Relaxed surfaces of ZrPdAl2 (Cmcm)

Miller indices refer to the conventional cell with roughly a = 4.3 Å, b = 10.0 Å, c = 6.5 Å. A slab's termination, or an adsorbate's site, needn't be the most stable one. Unless it was free, the lattice is the bulk crystal's, which may come from another functional.

A (010) slab (8 Al, 4 Pd and 4 Zr atoms), relaxed in RPBE:
16
Lattice="4.2756 0 0 0 6.5697 0 0 0 24.1927" pbc="T T F"
Pd 0 4.927 7.744
Al 2.138 3.516 8.181
Al 2.138 6.338 8.181
Zr 0 1.642 8.913
Zr 0 4.927 10.337
Al 2.138 0.33 10.865
Al 2.138 2.954 10.865
Pd 0 1.642 11.703
Pd 2.138 4.927 12.489
Al 0 3.615 13.328
Al 0 6.239 13.328
Zr 2.138 1.642 13.856
Zr 2.138 4.927 15.28
Al 0 0.231 16.012
Al 0 3.053 16.012
Pd 2.138 1.642 16.449

A (010) slab with CO added as an adsorbate (16 Al, 1 C, 1 O, 8 Pd and 8 Zr atoms), relaxed in RPBE with the first 18 atoms held:
34
Lattice="4.2756 6.5697 0 -4.2756 6.5697 0 0 0 24.1927" pbc="T T F"
Pd 0 4.927 6.494
Pd 0 11.497 6.494
Al -2.138 3.516 6.931
Al 2.138 3.516 6.931
Al -2.138 6.338 6.931
Al 2.138 6.338 6.931
Zr 0 1.642 7.663
Zr 0 8.212 7.663
Zr 0 4.927 9.087
Zr 0 11.497 9.087
Al -2.138 6.9 9.615
Al 2.138 6.9 9.615
Al -2.138 9.524 9.615
Al 2.138 9.524 9.615
Pd 0 1.642 10.453
Pd 0 8.212 10.453
Pd -2.138 4.927 11.239
Pd 2.138 4.927 11.239
Al 0.004 3.61 11.997
Al 0.004 6.244 11.997
Al 0.009 10.184 12.063
Al 0.009 12.81 12.063
Zr -2.131 8.216 12.616
Zr 2.144 8.208 12.616
Zr -1.868 4.927 14.194
Zr 2.085 4.927 14.204
Al -0.033 2.848 14.566
Al -0.033 7.007 14.566
Al 0.069 0.132 14.772
Al 0.069 9.722 14.772
Pd 2.14 8.16 15.216
Pd -2.136 8.264 15.216
C -0.062 4.927 15.365
O 0.997 4.927 16.133

A (010) slab with CO added as an adsorbate (16 Al, 1 C, 1 O, 8 Pd and 8 Zr atoms), relaxed in RPBE with the first 18 atoms held:
34
Lattice="4.2756 6.5697 0 -4.2756 6.5697 0 0 0 24.1927" pbc="T T F"
Pd 0 4.927 6.494
Pd 0 11.497 6.494
Al -2.138 3.516 6.931
Al 2.138 3.516 6.931
Al -2.138 6.338 6.931
Al 2.138 6.338 6.931
Zr 0 1.642 7.663
Zr 0 8.212 7.663
Zr 0 4.927 9.087
Zr 0 11.497 9.087
Al -2.138 6.9 9.615
Al 2.138 6.9 9.615
Al -2.138 9.524 9.615
Al 2.138 9.524 9.615
Pd 0 1.642 10.453
Pd 0 8.212 10.453
Pd -2.138 4.927 11.239
Pd 2.138 4.927 11.239
Al -0.004 3.613 11.984
Al 0.017 6.265 12.066
Al -0.004 10.178 12.069
Al -0.002 12.813 12.077
Zr -2.163 8.223 12.625
Zr 2.152 8.219 12.625
Zr -2.062 4.945 14.113
Zr 2.071 4.978 14.137
Al 0.023 2.935 14.574
Al 0.002 0.232 14.771
Al -0.004 7.002 14.754
Al -0.022 9.738 14.803
C -0.136 4.907 15.117
Pd -2.128 8.254 15.229
Pd 2.145 8.384 15.236
O 0.805 5.585 15.879

A (010) slab with CO added as an adsorbate (16 Al, 1 C, 1 O, 8 Pd and 8 Zr atoms), relaxed in RPBE with the first 18 atoms held:
34
Lattice="4.2756 6.5697 0 -4.2756 6.5697 0 0 0 24.1927" pbc="T T F"
Pd 0 4.927 6.494
Pd 0 11.497 6.494
Al -2.138 3.516 6.931
Al 2.138 3.516 6.931
Al -2.138 6.338 6.931
Al 2.138 6.338 6.931
Zr 0 1.642 7.663
Zr 0 8.212 7.663
Zr 0 4.927 9.087
Zr 0 11.497 9.087
Al -2.138 6.9 9.615
Al 2.138 6.9 9.615
Al -2.138 9.524 9.615
Al 2.138 9.524 9.615
Pd 0 1.642 10.453
Pd 0 8.212 10.453
Pd -2.138 4.927 11.239
Pd 2.138 4.927 11.239
Al 0.012 3.616 12.074
Al 0.012 6.239 12.074
Al -0.012 10.185 12.073
Al -0.012 12.809 12.073
Zr -2.137 8.196 12.612
Zr 2.138 8.228 12.612
Zr -2.139 4.927 14.038
Zr 2.142 4.927 14.16
Al -0.009 0.248 14.74
Al 0.011 3.04 14.741
Al 0.011 6.813 14.742
Al -0.009 9.606 14.739
Pd -2.137 8.159 15.207
Pd 2.139 8.263 15.207
C 2.157 4.917 16.44
O 2.164 4.914 17.6
